Relaxed surfaces of Fe3GaCo (R-3m)

Miller indices refer to the conventional cell with roughly a = 4.1 Å, c = 24.9 Å. A slab's termination, or an adsorbate's site, needn't be the most stable one. Unless it was free, the lattice is the bulk crystal's, which may come from another functional.

A (0001) slab (4 Co, 12 Fe and 4 Ga atoms, net moment 37.3 μB), relaxed in r2SCAN with the first 8 atoms held:
20
Lattice="4.0528 0 0 -2.0264 3.5098 0 0 0 29.7891" pbc="T T F"
Fe 0 0 11.961
Fe 0 2.34 12.832
Fe 2.026 1.17 13.702
Fe 0 0 14.413
Ga 0 2.34 15.377
Co 2.026 1.17 16.156
Fe 0 0 16.985
Co 0 2.34 17.814
Ga 0 0 7.135
Co 0 2.34 7.883
Fe 2.026 1.17 8.612
Co 0 0 9.544
Ga 0 2.34 10.287
Fe 2.026 1.17 11.232
Ga 2.026 1.17 18.625
Fe 0 0 19.515
Fe 0 2.34 20.247
Fe 2.026 1.17 21.257
Fe 0 0 21.861
Fe 0 2.34 22.649

A (11-20) slab (12 Co, 36 Fe and 12 Ga atoms, net moment 114.6 μB), relaxed in r2SCAN:
60
Lattice="7.0197 0 0 2.3399 8.3066 0 0 0 24.272" pbc="T T F"
Ga 7.046 2.533 6.942
Ga 2.313 5.774 6.942
Fe 4.728 1.544 7.011
Fe 4.632 6.762 7.011
Fe 2.332 0.94 7.132
Co 2.339 3.358 7.127
Co 7.021 4.948 7.127
Fe 7.028 7.367 7.132
Fe 0 0 7.154
Fe 4.68 4.153 7.184
Fe 3.51 0 9.064
Fe 5.843 0.88 9.094
Fe 1.161 1.605 9.069
Ga 3.518 2.525 9.108
Co 5.861 3.327 9.091
Fe 1.17 4.153 9.128
Co 3.499 4.979 9.091
Ga 5.841 5.782 9.108
Fe 8.199 6.702 9.069
Fe 3.517 7.426 9.094
Fe 0 0 11.135
Fe 2.339 0.87 11.114
Fe 4.685 1.583 11.128
Ga 7.029 2.538 11.112
Co 2.347 3.321 11.135
Fe 4.68 4.153 11.123
Co 7.012 4.986 11.135
Ga 2.331 5.769 11.112
Fe 4.675 6.724 11.128
Fe 7.021 7.437 11.114
Fe 3.51 0 13.137
Fe 1.175 1.583 13.144
Co 5.857 3.321 13.137
Fe 1.17 4.153 13.149
Co 3.503 4.986 13.137
Fe 8.185 6.724 13.144
Fe 5.848 0.87 13.158
Ga 3.519 2.538 13.16
Ga 5.841 5.769 13.16
Fe 3.511 7.437 13.158
Fe 4.68 4.153 15.144
Fe 0 0 15.208
Fe 2.333 0.88 15.178
Fe 4.671 1.605 15.203
Ga 7.028 2.525 15.164
Co 2.351 3.327 15.181
Co 7.009 4.979 15.181
Ga 2.331 5.782 15.164
Fe 4.689 6.702 15.203
Fe 7.026 7.426 15.178
Fe 3.51 0 17.118
Fe 5.842 0.94 17.14
Co 5.849 3.358 17.145
Fe 1.17 4.153 17.088
Co 3.511 4.948 17.145
Fe 3.518 7.367 17.14
Fe 1.218 1.544 17.261
Ga 3.537 2.533 17.33
Ga 5.823 5.774 17.33
Fe 8.141 6.762 17.261

A (1 0 -1 10) slab (12 Co, 36 Fe and 12 Ga atoms, net moment 113.8 μB), relaxed in r2SCAN:
60
Lattice="4.0528 0 0 0 14.3484 0 0 0 24.4312" pbc="T T F"
Ga 2.026 1.551 6.979
Fe 0 8.647 7.035
Ga 2.026 7.173 7.061
Fe 0 11.54 7.114
Fe 0 0.022 7.198
Co 0 2.931 7.237
Fe 2.026 4.337 7.234
Co 0 5.804 7.189
Fe 2.026 12.984 7.163
Fe 2.026 10.013 7.274
Fe 2.026 11.551 9.087
Fe 2.026 0.055 9.152
Fe 0 1.491 9.166
Fe 2.026 2.867 9.206
Ga 0 4.401 9.163
Co 2.026 5.8 9.166
Fe 0 7.218 9.161
Co 2.026 8.625 9.169
Ga 0 10.046 9.201
Fe 0 12.927 9.191
Fe 0 0.061 11.138
Fe 2.026 1.436 11.231
Fe 0 2.905 11.205
Fe 2.026 4.362 11.164
Ga 2.026 7.237 11.172
Co 0 8.647 11.205
Fe 2.026 10.073 11.2
Co 0 11.509 11.199
Ga 2.026 12.909 11.227
Fe 0 5.729 11.276
Co 2.026 0.017 13.226
Fe 2.026 2.935 13.156
Fe 2.026 5.759 13.227
Fe 0 7.228 13.2
Ga 0 10.104 13.204
Co 2.026 11.503 13.233
Fe 0 12.939 13.232
Ga 0 1.427 13.259
Fe 0 4.302 13.268
Fe 2.026 8.603 13.293
Fe 0 5.797 15.225
Fe 2.026 10.085 15.241
Ga 2.026 12.966 15.23
Co 0 0.039 15.262
Fe 2.026 1.446 15.27
Co 0 2.863 15.265
Ga 2.026 4.263 15.268
Fe 2.026 7.173 15.266
Fe 0 8.609 15.279
Fe 0 11.462 15.344
Co 2.026 2.86 17.242
Fe 0 4.327 17.198
Co 2.026 5.733 17.194
Fe 2.026 8.642 17.234
Fe 0 12.999 17.158
Fe 0 10.028 17.268
Fe 2.026 11.472 17.317
Fe 2.026 0.017 17.396
Ga 0 1.491 17.37
Ga 0 7.113 17.452

A (10-17) slab (10 Co, 30 Fe and 10 Ga atoms, net moment 95.3 μB), relaxed in r2SCAN with the first 18 atoms held:
50
Lattice="4.0528 0 0 -2.0264 11.6648 0 0 0 26.4148" pbc="T T F"
Co 2.026 10.94 11.07
Ga 2.026 0.652 11.356
Fe 0 2.16 11.512
Fe 2.026 3.487 11.847
Fe 0 4.928 12.069
Fe 2.026 6.37 12.291
Fe 0 7.697 12.625
Ga 2.026 9.205 12.782
Co 0 10.581 13.067
Fe 0 0.328 13.318
Co 2.026 1.74 13.57
Ga 0 3.116 13.855
Fe 2.026 4.624 14.012
Fe 0 5.951 14.346
Fe 2.026 7.393 14.568
Fe 0 8.834 14.79
Fe 2.026 10.161 15.125
Ga 2.026 0.004 15.281
Fe 0 0.178 7.201
Fe 2.026 1.587 7.365
Fe 0 2.853 7.644
Ga 2.026 4.363 7.675
Co 0 5.658 8.175
Fe 2.026 7.03 8.409
Co 0 8.47 8.635
Ga 2.026 9.797 8.76
Fe 0 11.288 8.837
Fe 0 1.02 9.375
Fe 2.026 2.496 9.58
Fe 0 3.907 9.833
Fe 2.026 5.244 10.104
Ga 0 6.751 10.327
Co 2.026 8.125 10.574
Fe 0 9.534 10.807
Co 0 1.377 15.613
Fe 2.026 2.792 15.81
Co 0 4.182 16.067
Ga 2.026 5.553 16.305
Fe 0 7.063 16.535
Fe 2.026 8.417 16.81
Fe 0 9.835 17.064
Fe 2.026 11.339 17.343
Fe 2.026 1.065 17.644
Ga 0 2.48 17.935
Co 2.026 3.826 17.998
Fe 0 5.256 18.226
Co 2.026 6.65 18.457
Ga 0 7.934 18.953
Fe 2.026 9.397 18.99
Fe 0 10.794 19.173

A (11-23) slab (12 Co, 36 Fe and 12 Ga atoms, net moment 115.2 μB), relaxed in r2SCAN with the first 22 atoms held:
60
Lattice="7.0197 0 0 -1.1699 8.5502 0 0 0 25.7235" pbc="T T F"
Ga 5.85 4.157 10.779
Fe 1.17 5.094 11.007
Fe 3.51 5.783 11.176
Fe 5.85 6.629 11.382
Fe 1.17 7.475 11.588
Fe 3.51 8.165 11.757
Ga 0 0.551 11.985
Co 2.34 1.309 12.17
Fe 4.68 2.114 12.366
Co 0 2.919 12.563
Ga 2.34 3.677 12.748
Fe 4.68 4.613 12.976
Fe 0 5.303 13.144
Fe 2.34 6.149 13.351
Fe 4.68 6.995 13.557
Fe 0 7.684 13.725
Ga 3.51 0.071 13.954
Co 5.85 0.828 14.138
Fe 1.17 1.634 14.335
Co 3.51 2.439 14.531
Ga 5.85 3.197 14.716
Fe 1.17 4.133 14.945
Fe 0.83 5.978 7.161
Fe 3.344 6.729 7.304
Fe 5.768 7.484 7.55
Fe 1.09 8.423 7.73
Fe 4.661 0.538 7.771
Ga -0.03 1.52 7.907
Co 2.31 2.214 8.281
Fe 4.689 3.018 8.499
Co 0.018 3.926 8.583
Ga 2.403 4.605 8.679
Fe 4.727 5.548 8.919
Fe -0.028 6.275 9.283
Fe 2.308 7.08 9.402
Fe 4.648 7.946 9.624
Fe 1.131 0.139 9.776
Ga 3.499 0.998 10.032
Co 5.847 1.78 10.181
Fe 1.158 2.603 10.398
Co 3.507 3.405 10.566
Fe 3.512 4.807 15.119
Fe 5.843 5.648 15.364
Fe 1.152 6.533 15.53
Fe 3.497 7.216 15.725
Ga 5.861 8.105 15.888
Co 2.352 0.37 16.116
Fe 4.687 1.156 16.239
Co 0.021 1.931 16.457
Ga 2.287 2.768 16.763
Fe 4.6 3.652 17.03
Fe -0.006 4.272 17.047
Fe 2.327 5.252 17.21
Fe 4.664 6.1 17.467
Fe 0.036 6.696 17.708
Ga 2.366 7.64 18.045
Co 4.701 8.462 18.003
Fe 1.19 0.669 18.135
Co 3.672 1.477 18.297
Ga 5.966 2.259 18.58

A (01-12) slab (8 Co, 24 Fe and 8 Ga atoms, net moment 76.9 μB), relaxed in r2SCAN with the first 16 atoms held:
40
Lattice="4.0528 0 0 0 8.6298 0 0 0 26.9635" pbc="T T F"
Co 2.026 3.844 11.109
Fe 0 8.199 11.121
Co 0 1.931 11.786
Fe 2.026 6.206 11.775
Ga 0 4.277 12.447
Fe 2.026 8.565 12.439
Fe 2.026 2.412 13.137
Fe 0 6.727 13.137
Ga 0 0.546 13.827
Fe 2.026 4.888 13.834
Co 0 2.892 14.488
Fe 2.026 7.247 14.499
Co 2.026 0.979 15.164
Fe 0 5.254 15.153
Ga 2.026 3.326 15.825
Fe 0 7.613 15.818
Fe 2.026 6.586 7.105
Ga 0 2.455 7.181
Co 0 4.913 7.743
Fe 2.026 0.514 7.758
Co 2.026 2.846 8.364
Fe 0 7.177 8.391
Fe 0 0.89 9.056
Ga 2.026 5.152 9.102
Fe 2.026 7.669 9.724
Fe 0 3.387 9.758
Ga 2.026 1.495 10.44
Fe 0 5.851 10.447
Fe 0 1.466 16.507
Fe 2.026 5.764 16.523
Ga 2.026 8.193 17.193
Fe 0 3.93 17.263
Co 2.026 1.924 17.846
Fe 0 6.337 17.873
Co 0 0.027 18.616
Fe 2.026 4.26 18.596
Ga 0 2.411 19.3
Fe 2.026 6.653 19.294
Fe 2.026 0.597 19.729
Fe 0 5 19.79

A (01-15) slab (8 Co, 24 Fe and 8 Ga atoms, net moment 78.2 μB), relaxed in r2SCAN with the first 20 atoms held:
40
Lattice="4.0528 0 0 2.0264 10.1596 0 0 0 24.2606" pbc="T T F"
Fe 2.026 6.063 9.94
Co 4.053 0.032 9.985
Fe 2.026 2.131 10.033
Fe 4.053 4.097 9.986
Co 4.053 8.162 9.987
Fe 4.053 2.038 11.398
Fe 2.026 4.135 11.444
Fe 2.026 8.166 11.421
Ga 4.053 10.155 11.391
Ga 4.053 6.177 11.451
Fe 4.053 4.042 12.809
Fe 4.053 0.11 12.902
Fe 2.026 2.076 12.856
Co 2.026 6.141 12.857
Co 4.053 8.17 12.855
Fe 2.026 0.017 14.268
Fe 4.053 2.114 14.314
Ga 2.026 4.157 14.321
Fe 4.053 6.145 14.291
Ga 2.026 8.134 14.26
Fe 4.053 8.423 6.998
Co 2.026 1.832 7.056
Fe 4.053 4.268 7.085
Fe 2.026 6.003 7.12
Co 2.026 10.123 7.116
Ga 4.053 2.044 8.481
Fe 2.026 4.027 8.492
Fe 4.053 6.226 8.52
Fe 2.026 0.037 8.63
Ga 2.026 8.156 8.565
Fe 2.026 2.064 15.735
Co 2.026 6.134 15.75
Fe 4.053 0.026 15.768
Co 4.053 4.149 15.787
Fe 4.053 8.25 15.812
Fe 2.026 0.16 17.104
Ga 4.053 2.112 17.139
Fe 2.026 4.133 17.056
Fe 2.026 8.069 17.089
Ga 4.053 6.172 17.154

A (10-11) slab (12 Co, 36 Fe and 12 Ga atoms, net moment 116.3 μB), relaxed in r2SCAN with the first 22 atoms held:
60
Lattice="8.1056 0 0 -2.0264 8.3885 0 0 0 24.5666" pbc="T T F"
Co 2.026 5.423 10.546
Co 6.079 5.423 10.546
Ga 2.026 3.009 10.886
Ga 6.079 3.009 10.886
Fe 2.026 0.49 11.24
Fe 6.079 0.49 11.24
Ga 0 6.358 11.595
Ga 4.053 6.358 11.595
Co 0 3.944 11.935
Co 4.053 3.944 11.935
Fe 0 1.515 12.278
Fe 4.053 1.515 12.278
Fe 2.026 7.476 12.619
Fe 6.079 7.476 12.619
Fe 2.026 4.929 12.978
Fe 6.079 4.929 12.978
Fe 2.026 2.381 13.337
Fe 6.079 2.381 13.337
Fe 0 8.342 13.679
Fe 4.053 8.342 13.679
Co 0 5.913 14.021
Co 4.053 5.913 14.021
Co 0.001 4.845 7.34
Ga 0.004 2.395 7.442
Ga 4.052 2.568 7.534
Fe 2.032 8.343 7.9
Fe 6.075 8.319 7.918
Ga 2.162 5.818 8.048
Ga 5.94 5.812 8.045
Co 1.973 3.47 8.456
Co 6.135 3.474 8.451
Fe 2.027 1.064 8.774
Fe 6.078 1.078 8.775
Fe 0 6.967 8.929
Fe 4.052 7.053 9.028
Fe 4.053 4.449 9.419
Fe 0.001 4.403 9.601
Fe 0.004 1.851 9.89
Fe 4.049 1.873 9.883
Fe 2.018 7.826 10.213
Fe 6.087 7.816 10.231
Ga -0.012 3.491 14.334
Ga 4.062 3.477 14.327
Fe 0.003 0.995 14.713
Fe 4.049 0.962 14.699
Ga 6.079 6.874 15.009
Ga 2.027 6.823 15.19
Co 2.031 4.361 15.463
Co 6.069 4.415 15.548
Fe 2.026 2.006 15.785
Fe 6.076 2.013 15.762
Fe -0.012 7.944 16.105
Fe 4.068 7.966 16.103
Fe -0.005 5.433 16.291
Fe 4.056 5.463 16.291
Fe 0.005 2.978 16.853
Fe 4.045 3.029 16.854
Fe 0.012 0.468 17.026
Fe 4.049 0.609 17.017
Co 6.08 6.422 17.368

A (10-14) slab (8 Co, 24 Fe and 8 Ga atoms, net moment 77.1 μB), relaxed in r2SCAN with the first 16 atoms held:
40
Lattice="4.0528 0 0 0 9.5341 0 0 0 25.7797" pbc="T T F"
Co 0 4.341 10.74
Fe 0 9.144 10.72
Fe 2.026 0.803 11.391
Ga 2.026 5.594 11.377
Ga 0 2.217 11.937
Fe 0 7.009 11.923
Co 2.026 3.471 12.573
Fe 2.026 8.201 12.594
Fe 0 0 13.186
Fe 0 4.767 13.186
Fe 2.026 1.333 13.778
Co 2.026 6.064 13.798
Fe 0 2.526 14.449
Ga 0 7.317 14.435
Ga 2.026 3.94 14.995
Fe 2.026 8.731 14.981
Fe 0 6.215 7.205
Fe 0 1.412 7.267
Fe 2.026 7.493 7.71
Co 2.026 2.648 7.847
Ga 0 3.89 8.243
Fe 0 8.575 8.341
Fe 2.026 5.252 8.666
Ga 2.026 0.438 8.79
Co 0 1.743 9.525
Fe 0 6.449 9.556
Fe 2.026 7.814 10.137
Fe 2.026 3.046 10.18
Co 0 5.178 15.638
Fe 0 0.373 15.659
Fe 2.026 6.512 16.147
Fe 2.026 1.718 16.221
Fe 0 3.098 16.892
Co 0 7.745 16.947
Fe 2.026 4.381 17.488
Ga 2.026 9.064 17.51
Fe 0 0.866 18.029
Ga 0 5.517 18.192
Fe 2.026 2.184 18.511
Co 2.026 6.827 18.464

A (11-26) slab (12 Co, 36 Fe and 12 Ga atoms, net moment 116.3 μB), relaxed in r2SCAN:
60
Lattice="7.0197 0 0 2.3399 9.2425 0 0 0 24.6568" pbc="T T F"
Ga 6.889 2.312 7.147
Fe 7.846 6.862 7.175
Fe 3.331 7.597 7.437
Co 2.173 2.921 7.571
Fe 5.799 8.203 7.846
Fe 4.689 3.686 7.876
Co 7.026 4.551 8.17
Fe 8.164 9.178 8.18
Fe 1.223 0.587 8.347
Ga 2.418 5.193 8.308
Ga 3.566 1.351 8.771
Fe 4.732 6.054 8.753
Co 5.832 2.119 9.287
Fe 7 6.698 9.326
Fe 2.323 7.449 9.569
Fe 1.161 2.843 9.659
Co 3.511 3.575 9.926
Fe 4.669 8.257 9.973
Ga 5.848 4.34 10.34
Fe 7.022 8.933 10.279
Ga 7.049 0.493 10.685
Fe 8.229 5.142 10.703
Co 2.356 1.202 11.028
Fe 3.535 5.788 10.991
Fe 4.666 1.963 11.443
Fe 5.826 6.592 11.491
Co 7.003 2.694 11.8
Fe 8.191 7.364 11.8
Ga 2.334 3.383 12.126
Fe 3.52 7.987 12.106
Ga 5.856 8.882 12.531
Fe 4.67 4.278 12.551
Co 5.866 0.328 12.857
Fe 7.018 4.901 12.857
Fe 1.184 1.059 13.214
Fe 2.364 5.673 13.166
Co 3.494 1.82 13.628
Fe 4.654 6.477 13.665
Ga 5.821 2.53 13.972
Fe 6.981 7.123 13.954
Ga 2.342 7.925 14.317
Fe 1.167 3.332 14.377
Fe 3.521 4.009 14.684
Co 4.679 8.69 14.731
Fe 4.689 0.18 14.998
Fe 5.866 4.816 15.087
Fe 8.209 5.567 15.331
Co 7.037 0.903 15.369
Ga 2.284 1.671 15.886
Fe 3.458 6.211 15.904
Fe 4.626 2.435 16.31
Ga 5.772 7.072 16.349
Fe 7.046 3.087 16.477
Co 8.183 7.714 16.486
Fe 2.39 4.062 16.811
Fe 3.501 8.579 16.781
Co 3.677 0.102 17.086
Fe 4.859 4.668 17.22
Ga 5.98 0.711 17.51
Fe 7.363 5.403 17.482

A (2 1 -3 10) slab (18 Co, 54 Fe and 18 Ga atoms, net moment 172.9 μB), relaxed in r2SCAN:
90
Lattice="9.5341 0 0 -1.7228 10.5834 0 0 0 23.5839" pbc="T T F"
Fe 3.533 2.034 7.047
Ga 8.373 2.004 7.156
Fe 6.861 4.009 7.203
Ga 2.191 4.126 7.161
Fe 5.734 6.303 7.192
Fe -0.329 8.438 7.244
Fe 4.535 8.429 7.173
Co 1.004 6.229 7.31
Co -1.648 10.491 7.33
Fe 2.988 10.538 7.275
Ga 8.247 6.039 8.054
Fe 3.476 6.077 8.106
Fe 6.042 1.828 8.199
Ga 2.154 8.194 8.166
Fe 6.899 8.183 8.217
Fe 1.304 1.797 8.305
Co -0.017 3.927 8.264
Fe 4.659 3.871 8.307
Co 0.838 10.287 8.268
Fe 5.644 10.307 8.271
Fe 7.418 3.515 9.446
Fe 6.112 5.637 9.403
Co 0.048 7.73 9.428
Fe 4.747 7.76 9.448
Fe 3.53 9.887 9.407
Ga 3.88 1.415 9.497
Fe 8.625 1.358 9.537
Co 2.602 3.532 9.501
Fe 1.331 5.626 9.512
Ga -1.213 9.844 9.557
Co 1.751 1.077 10.638
Ga 0.473 3.191 10.613
Fe 5.26 3.205 10.568
Ga 3.882 5.319 10.6
Fe 8.614 5.296 10.612
Co 2.618 7.429 10.596
Fe 7.425 7.424 10.576
Fe 1.312 9.517 10.638
Fe 6.074 9.53 10.646
Fe 6.464 1.063 10.654
Fe 5.282 7.097 11.712
Co 4.323 0.708 11.779
Fe 9.151 0.697 11.815
Fe 3.044 2.824 11.792
Fe 7.811 2.824 11.792
Co 1.766 4.939 11.805
Fe 6.471 4.95 11.769
Ga 0.505 7.048 11.771
Ga 3.861 9.182 11.813
Fe -0.916 9.134 11.872
Fe -0.375 4.584 12.929
Co 4.338 4.57 12.946
Fe 3.053 6.713 12.946
Fe 7.826 6.701 12.938
Ga 2.206 0.328 12.984
Fe 7.009 0.351 12.972
Fe 0.828 2.442 13.016
Ga 5.615 2.456 12.971
Co 1.748 8.801 12.988
Fe 6.475 8.807 13.008
Fe 6.998 4.289 14.047
Ga 5.578 6.386 14.027
Fe 4.757 0.021 14.072
Co 3.486 2.115 14.083
Fe 8.205 2.132 14.137
Ga 2.208 4.232 14.087
Fe -0.382 8.471 14.136
Fe 9.511 0.011 14.181
Fe 0.836 6.344 14.177
Co 4.318 8.501 14.156
Co 6.105 1.72 15.32
Fe 1.43 1.776 15.277
Fe 4.785 3.85 15.279
Co 3.528 5.943 15.316
Fe 8.256 5.924 15.313
Fe 0.047 3.819 15.385
Ga 2.212 8.037 15.418
Fe 7 8.048 15.367
Fe 0.89 10.154 15.478
Ga 5.652 10.191 15.53
Fe 1.378 5.692 16.309
Co 6.014 5.74 16.253
Fe 4.695 7.793 16.34
Co 3.362 10.001 16.274
Ga 3.898 1.522 16.423
Fe 8.762 1.638 16.381
Ga 7.249 3.643 16.428
Fe -0.169 7.801 16.411
Fe -1.369 9.928 16.392
Fe 2.556 3.613 16.537

A (10-10) slab (18 Co, 54 Fe and 18 Ga atoms, net moment 173 μB), relaxed in r2SCAN:
90
Lattice="4.0528 0 0 0 24.9197 0 0 0 23.4996" pbc="T T F"
Fe 0 14.918 7.011
Ga 0 2.402 7.108
Fe 0 9.737 7.121
Ga 0 22.27 7.074
Fe 0 7.287 7.177
Fe 0 17.428 7.163
Co 0 19.861 7.176
Fe 0 24.801 7.212
Co 0 4.792 7.286
Fe 0 12.459 7.274
Ga 2.026 5.841 8.126
Ga 2.026 10.901 8.113
Fe 2.026 23.396 8.09
Fe 2.026 0.926 8.219
Co 2.026 3.399 8.221
Fe 2.026 8.357 8.201
Co 2.026 13.367 8.182
Fe 2.026 15.769 8.194
Fe 2.026 18.27 8.187
Fe 2.026 20.769 8.239
Fe 0 1.543 9.437
Fe 0 6.666 9.384
Fe 0 9.16 9.421
Co 0 11.622 9.411
Ga 0 14.094 9.439
Fe 0 16.624 9.4
Co 0 21.572 9.434
Fe 0 24.005 9.43
Fe 0 4.107 9.491
Ga 0 19.137 9.465
Fe 2.026 15.047 10.55
Ga 2.026 22.395 10.542
Fe 2.026 -0.001 10.571
Ga 2.026 2.542 10.586
Co 2.026 4.987 10.598
Fe 2.026 7.432 10.57
Fe 2.026 9.903 10.556
Fe 2.026 12.464 10.582
Fe 2.026 17.495 10.578
Co 2.026 19.952 10.591
Ga 0 5.783 11.733
Fe 0 8.307 11.75
Co 0 13.287 11.714
Fe 0 15.755 11.733
Fe 0 20.766 11.75
Fe 0 23.329 11.743
Fe 0 0.858 11.766
Co 0 3.326 11.785
Ga 0 10.83 11.767
Fe 0 18.204 11.757
Fe 2.026 1.566 12.95
Fe 2.026 4.149 12.918
Fe 2.026 6.71 12.944
Fe 2.026 9.181 12.929
Co 2.026 11.627 12.901
Ga 2.026 14.071 12.914
Fe 2.026 16.614 12.929
Co 2.026 21.581 12.909
Fe 2.026 24.038 12.921
Ga 2.026 19.138 12.958
Fe 0 12.506 14.009
Ga 0 22.396 14.035
Ga 0 2.519 14.061
Co 0 4.991 14.088
Fe 0 7.453 14.079
Fe 0 9.947 14.116
Fe 0 15.07 14.063
Fe 0 17.528 14.069
Co 0 19.961 14.065
Fe 0 24.909 14.1
Fe 2.026 0.844 15.306
Co 2.026 3.246 15.318
Fe 2.026 8.256 15.299
Co 2.026 13.214 15.279
Fe 2.026 15.687 15.281
Fe 2.026 20.763 15.261
Fe 2.026 23.263 15.312
Ga 2.026 5.712 15.387
Ga 2.026 10.772 15.374
Fe 2.026 18.137 15.41
Fe 0 4.154 16.226
Co 0 11.821 16.214
Fe 0 9.326 16.323
Fe 0 16.732 16.288
Co 0 21.672 16.324
Fe 0 24.105 16.337
Fe 0 6.876 16.379
Ga 0 14.211 16.392
Ga 0 19.262 16.425
Fe 0 1.695 16.489

A (0 1 -1 20) slab (18 Co, 54 Fe and 18 Ga atoms, net moment 173.4 μB), relaxed in r2SCAN:
90
Lattice="4.0528 0 0 0 24.8296 0 0 0 23.6857" pbc="T T F"
Fe 0 23.277 7.138
Fe 0 3.572 7.206
Ga 0 6.014 7.166
Ga 0 15.83 7.165
Fe 0 20.827 7.229
Fe 0 0.935 7.284
Co 0 8.393 7.266
Fe 0 10.786 7.283
Fe 0 18.331 7.299
Co 0 13.424 7.425
Ga 2.026 12.265 7.985
Ga 2.026 2.439 8.173
Co 2.026 4.911 8.206
Fe 2.026 24.748 8.185
Fe 2.026 7.442 8.323
Co 2.026 9.862 8.284
Fe 2.026 14.818 8.33
Fe 2.026 17.326 8.321
Fe 2.026 19.795 8.257
Fe 2.026 22.344 8.342
Co 0 1.695 9.44
Fe 0 21.523 9.443
Fe 0 4.178 9.503
Co 0 6.648 9.518
Ga 0 9.136 9.516
Fe 0 11.693 9.493
Ga 0 24.044 9.549
Fe 0 14.162 9.583
Fe 0 16.614 9.56
Fe 0 19.086 9.561
Fe 2.026 0.853 10.637
Co 2.026 3.31 10.59
Ga 2.026 5.775 10.582
Fe 2.026 10.773 10.616
Fe 2.026 13.263 10.643
Fe 2.026 18.205 10.648
Fe 2.026 8.314 10.749
Ga 2.026 20.715 10.711
Co 2.026 23.189 10.655
Fe 2.026 15.774 10.756
Ga 0 2.491 11.749
Co 0 0.032 11.817
Fe 0 7.463 11.82
Fe 0 9.968 11.843
Fe 0 14.932 11.825
Fe 0 22.383 11.843
Fe 0 5.004 11.861
Fe 0 12.473 11.866
Ga 0 17.445 11.937
Co 0 19.904 11.869
Fe 2.026 4.162 12.93
Fe 2.026 11.622 12.937
Fe 2.026 1.731 13.038
Fe 2.026 6.673 13.043
Fe 2.026 19.083 13.048
Co 2.026 21.577 13.031
Ga 2.026 24.05 12.975
Fe 2.026 9.162 13.07
Ga 2.026 14.161 13.104
Co 2.026 16.626 13.096
Fe 0 0.85 14.124
Fe 0 3.321 14.125
Fe 0 5.774 14.103
Ga 0 20.722 14.136
Fe 0 8.243 14.192
Ga 0 10.8 14.17
Co 0 13.288 14.168
Fe 0 15.758 14.183
Co 0 18.241 14.246
Fe 0 23.242 14.242
Fe 2.026 22.422 15.343
Fe 2.026 0.141 15.429
Fe 2.026 2.61 15.365
Fe 2.026 5.117 15.356
Co 2.026 10.074 15.402
Fe 2.026 12.494 15.363
Co 2.026 15.025 15.48
Ga 2.026 17.497 15.513
Fe 2.026 20.018 15.5
Ga 2.026 7.671 15.701
Co 0 6.512 16.261
Fe 0 1.605 16.387
Fe 0 9.15 16.403
Co 0 11.543 16.42
Fe 0 19.001 16.402
Ga 0 4.106 16.521
Ga 0 13.922 16.519
Fe 0 16.364 16.48
Fe 0 21.489 16.548
Fe 0 23.938 16.457

A (0 1 -1 11) slab (12 Co, 36 Fe and 12 Ga atoms, net moment 116.6 μB), relaxed in r2SCAN with the first 23 atoms held:
60
Lattice="4.0528 0 0 2.0264 15.3173 0 0 0 25.7162" pbc="T T F"
Fe 4.053 2.254 10.877
Fe 2.026 6.532 11.033
Co 4.053 10.812 11.191
Ga 2.026 15.083 11.336
Fe 2.026 4.094 11.57
Ga 4.053 8.423 11.805
Co 2.026 12.694 11.95
Fe 2.026 1.656 12.108
Fe 4.053 5.935 12.264
Fe 2.026 10.279 12.522
Fe 4.053 14.623 12.78
Fe 4.053 3.583 12.936
Co 2.026 7.863 13.094
Ga 4.053 12.134 13.239
Fe 4.053 1.145 13.474
Ga 2.026 5.474 13.708
Co 4.053 9.745 13.853
Fe 2.026 14.025 14.011
Fe 2.026 2.986 14.167
Fe 4.053 7.33 14.425
Fe 2.026 11.674 14.684
Fe 2.026 0.635 14.839
Co 4.053 4.914 14.998
Fe 4.053 8.355 7.145
Co 2.026 1.588 7.478
Ga 4.053 5.738 7.536
Fe 2.026 9.935 7.763
Ga 4.053 14.446 7.936
Co 4.053 3.286 8.099
Fe 2.026 7.509 8.32
Fe 4.053 11.952 8.362
Fe 4.053 0.852 8.778
Fe 2.026 5.122 8.84
Fe 4.053 9.553 9.148
Co 2.026 13.714 9.235
Ga 2.026 2.739 9.506
Fe 4.053 7.061 9.676
Ga 2.026 11.353 9.883
Co 2.026 0.317 10.052
Fe 4.053 4.611 10.188
Fe 2.026 8.872 10.357
Fe 4.053 13.223 10.602
Ga 2.026 9.203 15.156
Fe 4.053 13.502 15.397
Ga 4.053 2.51 15.568
Co 2.026 6.798 15.764
Fe 4.053 11.042 15.909
Fe 4.053 0.05 16.093
Fe 2.026 4.394 16.331
Fe 4.053 8.644 16.577
Fe 2.026 13.025 16.749
Co 2.026 1.995 16.961
Ga 4.053 6.201 17.146
Fe 2.026 10.608 17.333
Ga 4.053 14.901 17.535
Co 4.053 3.762 17.605
Fe 2.026 8.076 17.729
Fe 4.053 12.28 17.993
Fe 4.053 1.402 18.061
Fe 4.053 9.933 18.514

A (01-18) slab (10 Co, 30 Fe and 10 Ga atoms, net moment 97 μB), relaxed in r2SCAN with the first 18 atoms held:
50
Lattice="4.0528 0 0 0 12.514 0 0 0 25.3133" pbc="T T F"
Fe 0 2.014 10.827
Fe 0 8.271 10.827
Fe 2.026 3.938 11.233
Ga 2.026 10.213 11.254
Fe 0 12.2 11.73
Co 0 5.97 11.761
Co 2.026 7.946 12.224
Fe 2.026 1.716 12.255
Ga 0 3.703 12.731
Fe 0 9.978 12.752
Fe 2.026 5.645 13.157
Fe 2.026 11.902 13.157
Fe 0 1.313 13.563
Ga 0 7.588 13.584
Co 2.026 3.345 14.09
Fe 2.026 9.575 14.059
Co 0 5.321 14.554
Fe 0 11.605 14.585
Fe 0 5.095 7.154
Co 0 11.37 7.199
Co 2.026 0.508 7.617
Fe 2.026 7.016 7.677
Fe 0 2.813 7.977
Ga 0 8.986 7.972
Fe 2.026 4.589 8.424
Fe 2.026 10.872 8.544
Fe 0 6.644 8.894
Ga 0 0.412 8.958
Fe 2.026 2.277 9.362
Co 2.026 8.571 9.431
Fe 0 4.351 9.908
Co 0 10.556 9.893
Fe 2.026 0.073 10.419
Ga 2.026 6.297 10.386
Ga 2.026 1.089 15.045
Fe 2.026 7.37 15.085
Fe 0 3.047 15.48
Fe 0 9.264 15.491
Ga 2.026 4.979 15.926
Fe 2.026 11.237 15.939
Fe 0 6.904 16.359
Co 0 0.699 16.461
Co 2.026 2.722 16.918
Fe 2.026 9.006 16.924
Ga 0 10.916 17.383
Fe 0 4.722 17.492
Fe 2.026 0.443 17.689
Fe 2.026 6.706 17.796
Ga 0 2.338 18.193
Fe 0 8.31 18.235
